Relaxed crystal structures

CaHfPt2 (P4/mmm), relaxed in r2SCAN:
{"group": "P4/mmm", "cell": {"a": 3.334, "c": 7.177}, "sites": [["Ca", "1a", 0, 0, 0], ["Hf", "1b", 0, 0, 0.5], ["Pt", "2h", 0.5, 0.5, 0.2943]]}

CaHfPt2 (Fm-3m), relaxed in r2SCAN:
{"group": "Fm-3m", "cell": {"a": 6.717}, "sites": [["Ca", "4a", 0, 0, 0], ["Hf", "4b", 0.5, 0.5, 0.5], ["Pt", "8c", 0.25, 0.25, 0.25]]}

CaHfNi2 (Fm-3m), relaxed in r2SCAN:
{"group": "Fm-3m", "cell": {"a": 6.463}, "sites": [["Ca", "4a", 0, 0, 0], ["Hf", "4b", 0.5, 0.5, 0.5], ["Ni", "8c", 0.25, 0.25, 0.25]]}

SrCa3Ni (P-1), relaxed in r2SCAN:
{"group": "P-1", "cell": {"a": 6.746, "b": 7.18, "c": 7.843, "alpha": 100.63, "beta": 101.94, "gamma": 93.64}, "sites": [["Sr", "2i", 0.2317, 0.098, 0.3633], ["Ca", "2i", 0.2131, 0.5771, 0.1778], ["Ca", "2i", 0.2459, 0.6252, 0.7011], ["Ca", "2i", 0.3064, 0.1478, 0.8919], ["Ni", "2i", 0.0486, 0.8454, 0.9659]]}

SrCa3Ni (Pnma), relaxed in r2SCAN:
{"group": "Pnma", "cell": {"a": 13.216, "b": 8.495, "c": 6.667}, "sites": [["Sr", "4c", 0.3645, 0.25, 0.826], ["Ca", "4c", 0.1339, 0.25, 0.3206], ["Ca", "8d", 0.8929, -0.0004, 0.1694], ["Ni", "4c", 0.0031, 0.25, 0.009]]}

BaCa2Ge4 (Immm), relaxed in r2SCAN:
{"group": "Immm", "cell": {"a": 4.12, "b": 4.748, "c": 18.73}, "sites": [["Ba", "2a", 0, 0, 0], ["Ca", "4j", 0.5, 0, 0.1828], ["Ge", "4i", 0, 0, 0.4253], ["Ge", "4j", 0.5, 0, 0.3451]]}

Ca2Pb3Bi3 (Pmmm), relaxed in r2SCAN:
{"group": "Pmmm", "cell": {"a": 5.006, "b": 5.17, "c": 9.413}, "sites": [["Ca", "2q", 0, 0, 0.26], ["Pb", "1e", 0, 0.5, 0], ["Pb", "2t", 0.5, 0.5, 0.2453], ["Bi", "1b", 0.5, 0, 0], ["Bi", "1d", 0.5, 0, 0.5], ["Bi", "1g", 0, 0.5, 0.5]]}

NaCaBi2 (P4/mmm), relaxed in r2SCAN:
{"group": "P4/mmm", "cell": {"a": 5.033, "c": 4.598}, "sites": [["Na", "1a", 0, 0, 0], ["Ca", "1c", 0.5, 0.5, 0], ["Bi", "2e", 0, 0.5, 0.5]]}
